Relaxed structures from a DFT study of an adlayer of CHC on Si-terminated HfSi(210) (axes b < c < a)

They can include metastable forms and reference structures, such as a clean host or a free molecule. Learned potentials proposed many of the starting structures, and made any amorphous part.

A slab (C8H4Hf24Si24), relaxed in rev-vdW-DF2 with the first 20 atoms held:
60
Lattice="11.48 0 0 -4.7718 9.3161 0 0 0 22.5" pbc="T T F"
Si 0.788 1.233 6
Si 4.815 4.577 6
Si -1.598 5.891 6
Si 2.429 9.235 6
Hf 9.566 1.217 6.156
Hf 3.223 2.393 6.156
Hf 7.18 5.875 6.156
Hf 0.837 7.051 6.156
Hf 6.514 2.595 6.669
Hf 0.172 3.771 6.669
Hf 4.129 7.253 6.669
Hf -2.214 8.428 6.669
Si 4.923 0.411 6.825
Si 8.95 3.754 6.825
Si 2.537 5.069 6.825
Si 6.564 8.412 6.825
Si 2.329 3.303 8.543
Si 7.395 4.618 8.543
Si -0.057 7.961 8.543
Si 5.009 9.276 8.543
Hf 0.748 1.095 8.728
Hf 4.69 4.605 8.716
Hf -1.666 5.767 8.75
Hf 2.304 9.255 8.748
Hf 6.796 7.13 9.204
Hf 4.023 1.343 9.301
Hf 9.208 2.462 9.33
Si 0.074 3.795 9.341
Hf 1.626 6.018 9.328
Si 4.086 7.138 9.326
Si 6.497 2.485 9.36
Si -2.321 8.425 9.351
Si -0.053 2.07 11.134
Si 4.949 3.315 11.076
Hf 2.221 3.373 11.237
Hf 7.371 4.474 11.225
Hf -0.169 8.014 11.243
Si 2.623 7.981 11.175
Hf 5.039 9.076 11.201
Si -2.564 6.75 11.26
Hf 1.491 0.022 11.698
Hf -0.978 4.628 11.659
Hf 4.285 5.794 11.686
Hf 6.691 1.26 11.844
Si 6.639 7.045 11.997
Si 3.885 1.208 12.14
Si 1.41 5.857 12.141
Si 9.228 2.225 12.243
C 3.948 3.959 12.743
C -0.15 0.664 12.847
C 1.519 8.63 12.781
C 7.593 2.919 12.883
C 8.687 3.884 13.04
C 3.542 2.731 13.252
C 1.118 7.395 13.273
C 10.101 0.996 13.352
H 8.967 4.294 14.03
H 3.082 2.61 14.241
H 9.708 0.679 14.326
H 0.696 7.262 14.28

A slab (C10H5Hf24Si24), relaxed in rev-vdW-DF2 with the first 20 atoms held:
63
Lattice="11.48 0 0 -4.7718 9.3161 0 0 0 22.5" pbc="T T F"
Si 0.788 1.233 6
Si 4.815 4.577 6
Si -1.598 5.891 6
Si 2.429 9.235 6
Hf 9.566 1.217 6.156
Hf 3.223 2.393 6.156
Hf 7.18 5.875 6.156
Hf 0.837 7.051 6.156
Hf 6.514 2.595 6.669
Hf 0.172 3.771 6.669
Hf 4.129 7.253 6.669
Hf -2.214 8.428 6.669
Si 4.923 0.411 6.825
Si 8.95 3.754 6.825
Si 2.537 5.069 6.825
Si 6.564 8.412 6.825
Si 2.329 3.303 8.543
Si 7.395 4.618 8.543
Si -0.057 7.961 8.543
Si 5.009 9.276 8.543
Hf 0.761 1.088 8.733
Hf 4.686 4.639 8.697
Hf -1.658 5.768 8.728
Hf 2.295 9.267 8.747
Hf 1.626 5.982 9.172
Hf 6.799 7.152 9.204
Hf 4.015 1.373 9.339
Hf 9.187 2.449 9.307
Si 0.049 3.772 9.334
Si 4.05 7.173 9.341
Si 6.475 2.497 9.371
Si -2.297 8.441 9.376
Si -0.033 2.023 11.123
Si 4.944 3.429 11.065
Si -2.622 6.712 11.121
Hf 7.363 4.482 11.226
Hf 5.103 9.101 11.198
Hf 2.151 3.45 11.265
Si 2.673 8.089 11.256
Hf -0.15 7.81 11.407
Hf -0.968 4.633 11.67
Hf 4.431 5.916 11.654
Hf 1.641 0.014 11.781
Si 1.79 5.981 11.835
Hf 6.588 1.348 11.875
Si 6.73 7.121 12.051
Si 3.805 1.548 12.32
Si 9.227 2.199 12.273
C -0.07 0.708 12.829
C 3.961 4.189 12.77
C 0.18 6.23 12.809
C 5.041 0.239 12.87
C 7.602 2.943 12.876
C 8.716 3.887 13.021
C 0.754 4.927 13.081
C -1.121 9.128 13.09
C 10.17 0.986 13.351
C 3.458 3.045 13.351
H 9.002 4.301 14.005
H 1.156 4.621 14.055
H -1.437 8.763 14.08
H 9.802 0.648 14.328
H 2.959 3.013 14.33

A slab (C10H5Hf24Si24), relaxed in rev-vdW-DF2 with the first 20 atoms held:
63
Lattice="11.48 0 0 -4.7718 9.3161 0 0 0 22.5" pbc="T T F"
Si 0.788 1.233 6
Si 4.815 4.577 6
Si -1.598 5.891 6
Si 2.429 9.235 6
Hf 9.566 1.217 6.156
Hf 3.223 2.393 6.156
Hf 7.18 5.875 6.156
Hf 0.837 7.051 6.156
Hf 6.514 2.595 6.669
Hf 0.172 3.771 6.669
Hf 4.129 7.253 6.669
Hf -2.214 8.428 6.669
Si 4.923 0.411 6.825
Si 8.95 3.754 6.825
Si 2.537 5.069 6.825
Si 6.564 8.412 6.825
Si 2.329 3.303 8.543
Si 7.395 4.618 8.543
Si -0.057 7.961 8.543
Si 5.009 9.276 8.543
Hf 4.689 4.596 8.711
Hf -1.653 5.764 8.717
Hf 2.314 9.256 8.732
Hf 0.745 1.105 8.751
Hf 6.773 7.133 9.174
Hf 4.012 1.342 9.289
Si 6.497 2.472 9.346
Hf 9.22 2.465 9.341
Hf 1.64 6.027 9.33
Si 4.089 7.132 9.309
Si 0.072 3.823 9.396
Si -2.333 8.444 9.381
Si -2.691 6.645 11.021
Si 4.951 3.301 11.065
Si 2.686 7.982 11.149
Si -0.014 2.056 11.203
Hf 2.227 3.362 11.249
Hf 7.334 4.432 11.216
Hf 5.074 9.086 11.187
Hf -0.112 8.008 11.3
Hf 4.299 5.769 11.668
Hf 6.732 1.247 11.818
Hf -1.02 4.79 11.79
Hf -3.194 9.222 11.872
Si 6.606 7.022 11.986
Si 3.981 1.267 12.089
Si 1.487 5.856 12.127
Si 9.254 2.269 12.276
C -1.549 6.818 12.661
C -0.148 0.653 12.848
C 3.95 3.953 12.76
C 1.661 8.634 12.779
C 7.569 2.887 12.891
C 8.601 3.886 13.088
C -1.771 8.052 13.243
C 3.549 2.72 13.262
C 1.316 7.385 13.262
C 10.11 1.008 13.364
H 8.828 4.328 14.074
H -1.378 8.292 14.242
H 9.72 0.68 14.336
H 3.127 2.569 14.263
H 0.897 7.239 14.27

A slab (C10H5Hf24Si24), relaxed in rev-vdW-DF2 with the first 20 atoms held:
63
Lattice="11.48 0 0 -4.7718 9.3161 0 0 0 22.5" pbc="T T F"
Si 0.788 1.233 6
Si 4.815 4.577 6
Si -1.598 5.891 6
Si 2.429 9.235 6
Hf 9.566 1.217 6.156
Hf 3.223 2.393 6.156
Hf 7.18 5.875 6.156
Hf 0.837 7.051 6.156
Hf 6.514 2.595 6.669
Hf 0.172 3.771 6.669
Hf 4.129 7.253 6.669
Hf -2.214 8.428 6.669
Si 4.923 0.411 6.825
Si 8.95 3.754 6.825
Si 2.537 5.069 6.825
Si 6.564 8.412 6.825
Si 2.329 3.303 8.543
Si 7.395 4.618 8.543
Si -0.057 7.961 8.543
Si 5.009 9.276 8.543
Hf 0.723 1.121 8.731
Hf 4.678 4.595 8.731
Hf -1.667 5.781 8.736
Hf 2.297 9.255 8.711
Hf 4.023 1.357 9.289
Si 6.479 2.487 9.305
Hf 9.181 2.463 9.289
Si 4.081 7.137 9.323
Hf 6.8 7.13 9.289
Si -2.32 8.47 9.335
Si 0.048 3.813 9.388
Hf 1.617 6.008 9.373
Si -0.192 2.057 11.121
Si 4.987 3.295 11.112
Si -2.554 6.792 11.142
Si 2.601 8.011 11.116
Hf 7.369 4.471 11.217
Hf -0.197 8.031 11.231
Hf 4.963 9.103 11.187
Hf 2.181 3.333 11.288
Hf 6.646 1.164 11.646
Hf 1.411 0.045 11.69
Hf 4.228 5.762 11.686
Hf -0.979 4.72 11.757
Si 3.83 1.193 12.109
Si 8.979 2.405 12.149
Si 6.552 7.053 12.108
Si 1.493 6.026 12.238
C -0.317 0.698 12.771
C 3.951 3.945 12.778
C -2.687 5.483 12.791
C 1.494 8.737 12.786
C 0.569 3.321 13.146
C 0.893 4.577 13.134
C 9.939 1.133 13.252
C 3.582 2.701 13.263
C 7.555 5.887 13.261
C 1.101 7.528 13.312
H 0.289 2.555 13.861
H 9.535 0.836 14.229
H 3.169 2.558 14.271
H 7.168 5.618 14.253
H 0.667 7.399 14.313

A slab (C10H5Hf24Si24), relaxed in rev-vdW-DF2 with the first 20 atoms held:
63
Lattice="11.48 0 0 -4.7718 9.3161 0 0 0 22.5" pbc="T T F"
Si 0.788 1.233 6
Si 4.815 4.577 6
Si -1.598 5.891 6
Si 2.429 9.235 6
Hf 9.566 1.217 6.156
Hf 3.223 2.393 6.156
Hf 7.18 5.875 6.156
Hf 0.837 7.051 6.156
Hf 6.514 2.595 6.669
Hf 0.172 3.771 6.669
Hf 4.129 7.253 6.669
Hf -2.214 8.428 6.669
Si 4.923 0.411 6.825
Si 8.95 3.754 6.825
Si 2.537 5.069 6.825
Si 6.564 8.412 6.825
Si 2.329 3.303 8.543
Si 7.395 4.618 8.543
Si -0.057 7.961 8.543
Si 5.009 9.276 8.543
Hf 7.068 0.008 8.747
Hf 0.723 1.126 8.73
Hf -1.637 5.766 8.716
Hf 4.674 4.636 8.762
Hf 4.014 1.337 9.208
Hf 9.147 2.49 9.219
Hf 1.652 5.993 9.223
Hf 6.803 7.102 9.347
Si 6.418 2.55 9.399
Si 0.044 3.779 9.356
Si 4.079 7.204 9.398
Si -2.343 8.458 9.353
Si -2.39 6.725 11.116
Si 2.527 8.092 11.116
Si -0.12 2.12 11.156
Hf 2.214 3.544 11.223
Hf 7.392 4.526 11.169
Hf -0.19 8.192 11.217
Si 4.966 3.498 11.321
Hf 4.938 9.235 11.341
Hf -0.715 4.775 11.748
Hf 1.524 0.007 11.784
Hf 6.555 1.258 11.828
Hf 4.253 6.048 11.836
Si 3.766 1.525 11.927
Si 9.103 2.679 12.008
Si 1.475 6.205 11.974
Si 6.878 6.862 12.325
C -2.428 5.355 12.852
C 6.543 8.644 12.873
C 4.983 0.395 12.969
C 2.737 5.071 12.985
C 8.721 1.282 13.057
C 1.399 4.625 13.138
C 5.394 7.742 13.096
C -1.124 9.271 13.117
C 8.052 0.171 13.245
C 7.827 5.664 13.388
H 3.045 8.796 14.049
H 0.907 4.457 14.109
H 4.979 7.662 14.114
H -1.615 9.122 14.093
H 7.463 5.273 14.348

A slab (C12H6Hf24Si24), relaxed in rev-vdW-DF2 with the first 20 atoms held:
66
Lattice="11.48 0 0 -4.7718 9.3161 0 0 0 22.5" pbc="T T F"
Si 0.788 1.233 6
Si 4.815 4.577 6
Si -1.598 5.891 6
Si 2.429 9.235 6
Hf 9.566 1.217 6.156
Hf 3.223 2.393 6.156
Hf 7.18 5.875 6.156
Hf 0.837 7.051 6.156
Hf 6.514 2.595 6.669
Hf 0.172 3.771 6.669
Hf 4.129 7.253 6.669
Hf -2.214 8.428 6.669
Si 4.923 0.411 6.825
Si 8.95 3.754 6.825
Si 2.537 5.069 6.825
Si 6.564 8.412 6.825
Si 2.329 3.303 8.543
Si 7.395 4.618 8.543
Si -0.057 7.961 8.543
Si 5.009 9.276 8.543
Hf 0.736 1.112 8.716
Hf 4.685 4.622 8.714
Hf -1.647 5.779 8.71
Hf 2.292 9.28 8.711
Hf 1.619 5.986 9.167
Hf 4.022 1.366 9.332
Si 6.467 2.51 9.349
Hf 9.171 2.468 9.318
Si -2.322 8.483 9.349
Si 0.044 3.818 9.355
Hf 6.785 7.139 9.36
Si 4.063 7.152 9.352
Si -0.151 2.041 11.046
Si 4.988 3.382 11.127
Si -2.524 6.741 11.06
Si 2.479 7.97 11.067
Hf 7.368 4.524 11.242
Hf -0.191 8.002 11.217
Hf 2.121 3.447 11.338
Hf 4.91 9.175 11.261
Hf 6.49 1.155 11.72
Hf 4.182 5.833 11.716
Hf 1.542 0.038 11.765
Hf -0.925 4.72 11.77
Si 1.484 6.018 11.948
Si 8.885 2.383 12.146
Si 3.796 1.47 12.259
Si 6.588 7.135 12.265
C -0.199 0.923 12.713
C -2.632 5.566 12.749
C 3.905 4.082 12.834
C 5.008 0.153 12.916
C 3.688 7.99 12.887
C 4.955 7.519 12.986
C 0.795 3.762 13.117
C -1.162 9.057 13.058
C 10.075 1.343 13.236
C 7.652 5.973 13.311
C 3.497 2.91 13.4
H 2.915 8.058 13.659
C -0.074 4.048 13.98
H -1.579 8.741 14.03
H 9.751 1.071 14.252
H 7.32 5.671 14.315
H 3.042 2.832 14.395
H -0.629 4.111 14.899

A slab (C12H6Hf24Si24), relaxed in rev-vdW-DF2 with the first 20 atoms held:
66
Lattice="11.48 0 0 -4.7718 9.3161 0 0 0 22.5" pbc="T T F"
Si 0.788 1.233 6
Si 4.815 4.577 6
Si -1.598 5.891 6
Si 2.429 9.235 6
Hf 9.566 1.217 6.156
Hf 3.223 2.393 6.156
Hf 7.18 5.875 6.156
Hf 0.837 7.051 6.156
Hf 6.514 2.595 6.669
Hf 0.172 3.771 6.669
Hf 4.129 7.253 6.669
Hf -2.214 8.428 6.669
Si 4.923 0.411 6.825
Si 8.95 3.754 6.825
Si 2.537 5.069 6.825
Si 6.564 8.412 6.825
Si 2.329 3.303 8.543
Si 7.395 4.618 8.543
Si -0.057 7.961 8.543
Si 5.009 9.276 8.543
Hf 0.729 1.117 8.722
Hf 4.681 4.603 8.719
Hf -1.657 5.774 8.71
Hf 2.299 9.276 8.695
Hf 4.026 1.357 9.281
Si 6.478 2.501 9.302
Hf 9.181 2.463 9.275
Si -2.331 8.457 9.32
Si 0.053 3.802 9.353
Hf 1.603 6.008 9.353
Si 4.067 7.135 9.369
Hf 6.782 7.116 9.369
Si -0.186 2.039 11.086
Si 4.98 3.301 11.104
Si -2.502 6.746 11.115
Si 2.504 8.046 11.068
Hf 7.373 4.468 11.217
Hf -0.233 8.029 11.193
Hf 2.163 3.353 11.309
Hf 4.924 9.094 11.269
Hf 6.614 1.197 11.641
Hf 1.409 0.019 11.671
Hf -0.899 4.697 11.716
Hf 4.207 5.778 11.739
Si 3.805 1.197 12.084
Si 8.978 2.412 12.12
Si 6.709 6.987 12.226
Si 1.497 6.068 12.265
C -0.269 0.782 12.736
C 3.942 3.94 12.773
C -2.58 5.405 12.784
C 1.344 8.795 12.765
C 5.167 7.319 13.134
C 10.007 1.236 13.246
C 0.803 3.322 13.212
C 0.862 4.621 13.17
C 4.027 7.938 13.174
C 3.58 2.697 13.258
C 7.689 5.789 13.306
C 0.985 7.578 13.295
H 0.434 2.579 13.913
H 3.213 8.096 13.873
H 9.646 0.976 14.251
H 3.207 2.544 14.28
H 7.33 5.519 14.309
H 0.514 7.444 14.279

A slab (C12H6Hf24Si24), relaxed in rev-vdW-DF2 with the first 20 atoms held:
66
Lattice="11.48 0 0 -4.7718 9.3161 0 0 0 22.5" pbc="T T F"
Si 0.788 1.233 6
Si 4.815 4.577 6
Si -1.598 5.891 6
Si 2.429 9.235 6
Hf 9.566 1.217 6.156
Hf 3.223 2.393 6.156
Hf 7.18 5.875 6.156
Hf 0.837 7.051 6.156
Hf 6.514 2.595 6.669
Hf 0.172 3.771 6.669
Hf 4.129 7.253 6.669
Hf -2.214 8.428 6.669
Si 4.923 0.411 6.825
Si 8.95 3.754 6.825
Si 2.537 5.069 6.825
Si 6.564 8.412 6.825
Si 2.329 3.303 8.543
Si 7.395 4.618 8.543
Si -0.057 7.961 8.543
Si 5.009 9.276 8.543
Hf 0.728 1.119 8.71
Hf 4.686 4.607 8.722
Hf -1.658 5.777 8.71
Hf 2.3 9.265 8.722
Hf 4.009 1.353 9.281
Si 0.052 3.796 9.297
Hf 1.623 6.011 9.282
Si -2.334 8.454 9.297
Si 6.471 2.483 9.385
Hf 9.174 2.46 9.377
Si 4.085 7.141 9.385
Hf 6.788 7.118 9.378
Si -0.095 2.087 11.089
Si 4.904 3.307 11.117
Si -2.481 6.745 11.089
Si 2.519 7.965 11.116
Hf 2.156 3.39 11.178
Hf -0.23 8.048 11.178
Hf 7.344 4.479 11.302
Hf 4.958 9.137 11.302
Hf 1.476 0.037 11.643
Hf -0.91 4.696 11.642
Hf 6.588 1.133 11.75
Hf 4.202 5.791 11.75
Si 3.83 1.231 12.134
Si 1.444 5.89 12.133
Si 9.11 2.371 12.215
Si 6.724 7.029 12.216
C -0.122 0.843 12.783
C 3.718 3.983 12.772
C -2.508 5.501 12.783
C 1.33 8.643 12.773
C 7.582 2.705 13.125
C 5.196 7.363 13.125
C 3.356 2.736 13.248
C 6.39 3.222 13.159
C 0.969 7.395 13.248
C 4.004 7.882 13.156
C 10.167 1.26 13.318
C 7.781 5.918 13.318
H 5.607 3.414 13.884
H 3.221 8.072 13.883
H 2.866 2.58 14.219
H 0.479 7.238 14.219
H 9.83 1.014 14.335
H 7.444 5.672 14.335

A slab (C14H7Hf24Si24), relaxed in rev-vdW-DF2 with the first 20 atoms held:
69
Lattice="11.48 0 0 -4.7718 9.3161 0 0 0 22.5" pbc="T T F"
Si 0.788 1.233 6
Si 4.815 4.577 6
Si -1.598 5.891 6
Si 2.429 9.235 6
Hf 9.566 1.217 6.156
Hf 3.223 2.393 6.156
Hf 7.18 5.875 6.156
Hf 0.837 7.051 6.156
Hf 6.514 2.595 6.669
Hf 0.172 3.771 6.669
Hf 4.129 7.253 6.669
Hf -2.214 8.428 6.669
Si 4.923 0.411 6.825
Si 8.95 3.754 6.825
Si 2.537 5.069 6.825
Si 6.564 8.412 6.825
Si 2.329 3.303 8.543
Si 7.395 4.618 8.543
Si -0.057 7.961 8.543
Si 5.009 9.276 8.543
Hf 0.741 1.117 8.694
Hf 4.686 4.612 8.709
Hf -1.654 5.773 8.702
Hf 2.3 9.281 8.69
Hf 4.009 1.353 9.264
Si 6.467 2.492 9.349
Si 0.039 3.784 9.342
Hf 1.596 5.999 9.345
Si -2.331 8.45 9.287
Hf 9.165 2.448 9.356
Si 4.061 7.14 9.362
Hf 6.781 7.12 9.365
Si -0.131 1.992 11.061
Si 4.898 3.316 11.077
Si -2.496 6.74 11.082
Si 2.498 8.028 11.059
Hf -0.235 8.039 11.177
Hf 2.122 3.353 11.261
Hf 7.343 4.463 11.309
Hf 4.914 9.092 11.28
Hf -3.291 9.313 11.628
Hf 6.613 1.205 11.712
Hf -0.913 4.676 11.7
Hf 4.174 5.798 11.727
Si 3.832 1.216 12.097
Si 9.136 2.355 12.233
Si 6.689 7.014 12.195
Si 1.467 6.062 12.252
C -0.171 0.699 12.734
C 3.814 3.962 12.723
C -2.537 5.502 12.765
C 1.308 8.777 12.768
C 7.597 2.673 13.15
C 0.841 4.61 13.146
C 5.146 7.314 13.11
C 3.486 2.722 13.238
C 0.756 3.311 13.169
C 6.505 3.383 13.206
C 4.013 7.963 13.161
C 10.136 1.143 13.291
C 7.755 5.919 13.305
C 0.959 7.561 13.295
H 0.389 2.565 13.868
H 5.699 3.521 13.921
H 3.213 8.087 13.884
H 3.078 2.582 14.248
H 9.8 0.889 14.307
H 7.429 5.695 14.331
H 0.49 7.421 14.28

A slab (C14H7Hf24Si24), relaxed in rev-vdW-DF2 with the first 20 atoms held:
69
Lattice="11.48 0 0 -4.7718 9.3161 0 0 0 22.5" pbc="T T F"
Si 0.788 1.233 6
Si 4.815 4.577 6
Si -1.598 5.891 6
Si 2.429 9.235 6
Hf 9.566 1.217 6.156
Hf 3.223 2.393 6.156
Hf 7.18 5.875 6.156
Hf 0.837 7.051 6.156
Hf 6.514 2.595 6.669
Hf 0.172 3.771 6.669
Hf 4.129 7.253 6.669
Hf -2.214 8.428 6.669
Si 4.923 0.411 6.825
Si 8.95 3.754 6.825
Si 2.537 5.069 6.825
Si 6.564 8.412 6.825
Si 2.329 3.303 8.543
Si 7.395 4.618 8.543
Si -0.057 7.961 8.543
Si 5.009 9.276 8.543
Hf 0.747 1.111 8.693
Hf 4.687 4.633 8.701
Hf -1.644 5.776 8.7
Hf 2.29 9.289 8.711
Hf 1.617 5.987 9.165
Hf 3.998 1.358 9.318
Si 0.038 3.807 9.34
Si -2.325 8.466 9.32
Si 6.455 2.505 9.389
Hf 9.156 2.454 9.387
Hf 6.778 7.136 9.367
Si 4.055 7.162 9.354
Si -0.096 1.999 11.028
Si -2.511 6.727 11.031
Si 4.908 3.395 11.079
Si 2.476 7.985 11.078
Hf -0.185 8.014 11.2
Hf 2.089 3.452 11.294
Hf 4.914 9.162 11.271
Hf 7.334 4.498 11.352
Hf 1.589 -0.001 11.727
Hf 4.162 5.848 11.711
Hf 6.486 1.187 11.79
Hf -0.906 4.719 11.757
Si 1.481 6.036 11.942
Si 3.783 1.468 12.239
Si 9.094 2.372 12.205
Si 6.6 7.117 12.241
C -0.122 0.855 12.706
C -2.569 5.616 12.75
C 3.808 4.089 12.776
C 4.991 0.152 12.925
C 3.735 7.997 12.932
C 4.987 7.495 13.011
C 0.781 3.733 13.099
C -1.171 9.055 13.05
C 7.572 2.701 13.153
C 10.178 1.254 13.274
C 6.517 3.443 13.302
C 7.736 6.052 13.322
C 3.441 2.911 13.365
H 2.954 8.054 13.695
H 5.716 3.56 14.027
C -0.078 4.003 13.974
H -1.599 8.716 14.01
H 9.858 0.982 14.29
H 2.965 2.842 14.351
H 7.439 5.811 14.353
H -0.635 4.069 14.891

A slab (C14H7Hf24Si24), relaxed in rev-vdW-DF2 with the first 20 atoms held:
69
Lattice="11.48 0 0 -4.7718 9.3161 0 0 0 22.5" pbc="T T F"
Si 0.788 1.233 6
Si 4.815 4.577 6
Si -1.598 5.891 6
Si 2.429 9.235 6
Hf 9.566 1.217 6.156
Hf 3.223 2.393 6.156
Hf 7.18 5.875 6.156
Hf 0.837 7.051 6.156
Hf 6.514 2.595 6.669
Hf 0.172 3.771 6.669
Hf 4.129 7.253 6.669
Hf -2.214 8.428 6.669
Si 4.923 0.411 6.825
Si 8.95 3.754 6.825
Si 2.537 5.069 6.825
Si 6.564 8.412 6.825
Si 2.329 3.303 8.543
Si 7.395 4.618 8.543
Si -0.057 7.961 8.543
Si 5.009 9.276 8.543
Hf 0.728 1.121 8.729
Hf 4.689 4.631 8.702
Hf -1.651 5.781 8.714
Hf 2.296 9.277 8.733
Hf 1.603 5.982 9.177
Hf 3.995 1.361 9.313
Si 0.04 3.791 9.323
Si -2.32 8.469 9.329
Hf 9.162 2.45 9.402
Si 6.455 2.495 9.39
Hf 6.773 7.142 9.379
Si 4.048 7.164 9.379
Si -2.509 6.731 11.046
Si -0.054 2.108 11.139
Hf 2.195 3.377 11.117
Si 4.926 3.371 11.091
Si 2.512 7.994 11.135
Hf -0.165 8.04 11.185
Hf 7.322 4.502 11.328
Hf 4.962 9.212 11.293
Hf 1.599 0.034 11.737
Hf 4.236 5.837 11.715
Hf 6.481 1.191 11.802
Hf -0.897 4.746 11.8
Si 1.569 5.86 11.897
Si 3.78 1.516 12.335
Si 9.116 2.417 12.254
Si 6.597 7.163 12.269
C -2.648 5.627 12.702
C -0.09 0.877 12.783
C 3.649 4.143 12.822
C 4.983 0.163 12.914
C 3.681 7.973 12.856
C 4.97 7.524 12.976
C -1.192 9.068 13.036
C 7.553 2.722 13.141
C 10.196 1.277 13.328
C 6.458 3.415 13.268
C 7.689 6.048 13.334
C 3.263 2.963 13.396
C 0.506 5.922 13.352
H 2.946 8.067 13.666
H 5.653 3.513 13.992
C -0.554 5.647 14.002
H -1.594 8.693 13.996
H 9.85 0.987 14.331
H 2.693 2.888 14.332
H 7.379 5.734 14.341
H -1.155 5.824 14.882

A slab (C14H7Hf24Si24), relaxed in rev-vdW-DF2 with the first 20 atoms held:
69
Lattice="11.48 0 0 -4.7718 9.3161 0 0 0 22.5" pbc="T T F"
Si 0.788 1.233 6
Si 4.815 4.577 6
Si -1.598 5.891 6
Si 2.429 9.235 6
Hf 9.566 1.217 6.156
Hf 3.223 2.393 6.156
Hf 7.18 5.875 6.156
Hf 0.837 7.051 6.156
Hf 6.514 2.595 6.669
Hf 0.172 3.771 6.669
Hf 4.129 7.253 6.669
Hf -2.214 8.428 6.669
Si 4.923 0.411 6.825
Si 8.95 3.754 6.825
Si 2.537 5.069 6.825
Si 6.564 8.412 6.825
Si 2.329 3.303 8.543
Si 7.395 4.618 8.543
Si -0.057 7.961 8.543
Si 5.009 9.276 8.543
Hf 0.738 1.124 8.705
Hf 4.689 4.636 8.699
Hf -1.651 5.785 8.692
Hf 2.294 9.3 8.709
Hf 1.608 5.966 9.203
Hf 4.002 1.352 9.312
Si 0.026 3.795 9.342
Si -2.337 8.465 9.315
Hf 9.161 2.448 9.385
Si 6.46 2.506 9.389
Hf 6.763 7.136 9.362
Si 4.04 7.17 9.351
Si -2.519 6.734 11.023
Si -0.096 2.002 11.077
Si 4.916 3.396 11.078
Si 2.495 8.025 11.084
Hf -0.184 8.046 11.18
Hf 2.106 3.442 11.259
Hf 4.903 9.169 11.256
Hf 7.329 4.501 11.354
Hf -0.941 4.709 11.698
Hf 4.179 5.859 11.689
Hf -3.182 9.315 11.738
Hf 6.492 1.2 11.797
Si 1.459 6.061 11.966
Si 3.79 1.473 12.237
Si 9.115 2.389 12.234
Si 6.604 7.123 12.241
C -0.15 0.775 12.735
C -2.561 5.626 12.731
C 3.804 4.103 12.759
C 4.992 0.15 12.915
C 3.74 8.001 12.917
C 4.988 7.48 13
C -1.182 9.068 13.041
C 0.943 4.742 13.06
C 7.565 2.695 13.159
C 0.692 3.474 13.203
C 10.148 1.198 13.291
C 3.436 2.926 13.345
C 6.536 3.479 13.306
C 7.744 6.055 13.314
H 2.967 8.066 13.689
H 0.361 2.751 13.942
H 5.739 3.602 14.036
H -1.599 8.727 14.006
H 9.8 0.899 14.291
H 2.973 2.848 14.339
H 7.461 5.817 14.35

A slab (C16H8Hf24Si24), relaxed in rev-vdW-DF2 with the first 20 atoms held:
72
Lattice="11.48 0 0 -4.7718 9.3161 0 0 0 22.5" pbc="T T F"
Si 0.788 1.233 6
Si 4.815 4.577 6
Si -1.598 5.891 6
Si 2.429 9.235 6
Hf 9.566 1.217 6.156
Hf 3.223 2.393 6.156
Hf 7.18 5.875 6.156
Hf 0.837 7.051 6.156
Hf 6.514 2.595 6.669
Hf 0.172 3.771 6.669
Hf 4.129 7.253 6.669
Hf -2.214 8.428 6.669
Si 4.923 0.411 6.825
Si 8.95 3.754 6.825
Si 2.537 5.069 6.825
Si 6.564 8.412 6.825
Si 2.329 3.303 8.543
Si 7.395 4.618 8.543
Si -0.057 7.961 8.543
Si 5.009 9.276 8.543
Hf 0.744 1.115 8.693
Hf 4.689 4.62 8.682
Hf -1.647 5.773 8.696
Hf 2.308 9.287 8.672
Si 6.451 2.486 9.332
Hf 1.602 5.997 9.348
Si 4.07 7.144 9.296
Hf 6.778 7.112 9.269
Si -2.329 8.46 9.336
Hf 3.995 1.351 9.35
Hf 9.159 2.46 9.352
Si 0.04 3.792 9.357
Si 4.9 3.373 11.042
Si -2.541 6.695 11.041
Si 2.539 8.038 10.996
Si -0.152 1.996 11.054
Hf 2.119 3.346 11.277
Hf 7.298 4.451 11.251
Hf -0.221 8.034 11.333
Hf 4.965 9.056 11.277
Hf 1.519 0.026 11.714
Hf 6.618 1.212 11.681
Hf -0.971 4.67 11.731
Hf 4.215 5.855 11.667
Si 6.723 7.09 12.037
Si 3.912 1.378 12.236
Si 9.123 2.331 12.245
Si 1.478 6.01 12.183
C -0.183 0.731 12.726
C 3.792 4.098 12.729
C -2.683 5.453 12.724
C 1.625 8.707 12.711
C 7.601 2.697 13.145
C 6.445 3.293 13.141
C 0.827 4.601 13.119
C 4.722 7.677 13.06
C 0.735 3.298 13.164
C 7.605 5.923 13.241
C -1.525 9.258 13.166
C 10.12 1.139 13.304
C 3.481 2.893 13.291
C 1.28 7.513 13.288
C -1.469 7.953 13.263
H 5.633 3.46 13.841
H 0.358 2.583 13.889
C 4.426 6.787 13.912
H -1.848 7.235 13.988
H 7.218 5.685 14.241
H 9.793 0.841 14.31
H 3.075 2.763 14.305
H 0.947 7.404 14.33
H 4.163 6.318 14.845
